Relaxed crystal structures

MgSc2S4 (Fd-3m), relaxed in PBE:
{"group": "Fd-3m", "origin": 2, "cell": {"a": 10.699}, "sites": [["Mg", "8a", 0.125, 0.125, 0.125], ["Sc", "16d", 0.5, 0.5, 0.5], ["S", "32e", 0.258, 0.258, 0.258]]}

Er2MgSe4 (Fd-3m), relaxed in PBE:
{"group": "Fd-3m", "origin": 2, "cell": {"a": 11.608}, "sites": [["Mg", "8a", 0.125, 0.125, 0.125], ["Er", "16d", 0.5, 0.5, 0.5], ["Se", "32e", 0.2552, 0.2552, 0.2552]]}

Li2MgCl4 (Fd-3m), relaxed in PBE:
{"group": "Fd-3m", "origin": 2, "cell": {"a": 10.56}, "sites": [["Mg", "8a", 0.125, 0.125, 0.125], ["Li", "16d", 0.5, 0.5, 0.5], ["Cl", "32e", 0.2549, 0.2549, 0.2549]]}

Li2MgI4 (Fd-3m), relaxed in PBE:
{"group": "Fd-3m", "origin": 2, "cell": {"a": 12.308}, "sites": [["Mg", "8a", 0.125, 0.125, 0.125], ["Li", "16d", 0.5, 0.5, 0.5], ["I", "32e", 0.2552, 0.2552, 0.2552]]}

MgIn2Br4 (Fd-3m), relaxed in PBE:
{"group": "Fd-3m", "origin": 2, "cell": {"a": 12.82}, "sites": [["Mg", "8a", 0.125, 0.125, 0.125], ["In", "16d", 0.5, 0.5, 0.5], ["Br", "32e", 0.2396, 0.2396, 0.2396]]}

Y2MgSe4 (Fd-3m), relaxed in PBE:
{"group": "Fd-3m", "origin": 2, "cell": {"a": 11.684}, "sites": [["Mg", "8a", 0.125, 0.125, 0.125], ["Y", "16d", 0.5, 0.5, 0.5], ["Se", "32e", 0.2546, 0.2546, 0.2546]]}

MgGa2Br4 (Fd-3m), relaxed in PBE:
{"group": "Fd-3m", "origin": 2, "cell": {"a": 12.355}, "sites": [["Mg", "8a", 0.125, 0.125, 0.125], ["Ga", "16d", 0.5, 0.5, 0.5], ["Br", "32e", 0.2439, 0.2439, 0.2439]]}

Er2MgTe4 (Fd-3m), relaxed in PBE:
{"group": "Fd-3m", "origin": 2, "cell": {"a": 12.509}, "sites": [["Mg", "8a", 0.125, 0.125, 0.125], ["Er", "16d", 0.5, 0.5, 0.5], ["Te", "32e", 0.2551, 0.2551, 0.2551]]}

Ag2MgI4 (Fd-3m), relaxed in PBE:
{"group": "Fd-3m", "origin": 2, "cell": {"a": 12.489}, "sites": [["Mg", "8a", 0.125, 0.125, 0.125], ["Ag", "16d", 0.5, 0.5, 0.5], ["I", "32e", 0.2541, 0.2541, 0.2541]]}
